Relaxed point defects in NaTl5Ag4S10 (I-4)

Each is one defect in a periodic cell, named by the atoms that it adds and removes. Nearby atoms may have rearranged, and its site needn't be the most stable one. Unless it was free, the lattice is the bulk crystal's, which may come from another functional.

One Ag vacancy (Ag15Na4S40Tl20), relaxed in r2SCAN+rVV10:
79
Lattice="0 0 11.5728 13.3291 0 0 13.3291 13.3291 23.1455" pbc="T T T"
Na 0.071 0.056 0.099
S 2.094 0.89 1.676
Na 6.67 0.013 2.896
Tl 10.721 1.368 2.965
S 12.838 2.02 4.182
S 8.778 0.652 4.451
Tl 13.327 0.07 5.724
Ag 3.915 1.491 5.741
Tl 7.997 2.666 5.794
S 2.013 0.646 7.234
S 5.952 2.001 7.205
S 10.028 3.362 7.196
Ag 10.65 1.369 8.638
Tl 14.656 2.672 8.65
Tl 6.637 0.007 8.674
Ag 5.308 3.947 8.692
S 8.678 0.684 10.083
S 12.615 2.078 10.066
S 16.646 3.332 10.129
S 7.311 4.654 10.08
Ag 8.068 2.697 11.499
Tl 3.95 1.322 11.616
Tl 12.062 4.012 11.647
Tl 6.645 6.635 11.586
Ag 15.922 5.194 11.712
S 6.029 2.095 12.883
S 9.992 3.301 13.01
S 17.964 5.999 13.033
S 8.67 7.294 13.034
S 14.02 4.491 13.177
Ag 9.363 5.297 14.444
Tl 13.361 6.591 14.429
Ag 17.274 7.98 14.441
Tl 5.262 3.936 14.466
S 16.512 3.302 15.759
S 7.345 4.577 15.818
S 19.266 8.74 15.831
S 11.325 5.96 15.901
S 15.322 7.342 15.918
Ag 11.996 3.867 17.227
Tl 15.99 5.247 17.281
Tl 10.694 7.985 17.328
Ag 14.745 9.366 17.315
Na 6.677 6.665 17.372
S 13.967 4.583 18.696
S 12.693 8.772 18.699
S 16.658 9.975 18.842
S 17.893 5.926 18.855
S 8.772 7.384 18.892
Tl 12.009 10.696 20.218
Tl 9.376 5.326 20.287
Na 13.344 6.678 20.258
Tl 17.305 7.951 20.287
Ag 21.33 9.357 20.289
S 19.344 8.653 21.684
S 10.019 10.005 21.691
S 14.036 11.274 21.666
S 11.267 6.009 21.837
S 15.424 7.274 21.863
Ag 18.577 10.619 23.093
Tl 22.662 12.013 23.136
Ag 10.631 8.068 23.195
Tl 14.665 9.317 23.175
S 20.63 11.243 24.466
S 12.649 8.65 24.623
S 16.655 10.03 24.624
S 24.578 12.619 24.681
Tl 21.317 9.335 26.002
Tl 15.974 12.083 26.027
Ag 12.017 10.64 26.068
S 23.315 9.997 27.471
S 13.992 11.324 27.48
S 17.897 12.696 27.605
Tl 18.638 10.678 28.938
Ag 22.687 11.923 28.98
S 20.668 11.312 30.392
S 24.664 12.711 30.368
Ag 15.998 12 31.805
S 17.964 12.653 33.273
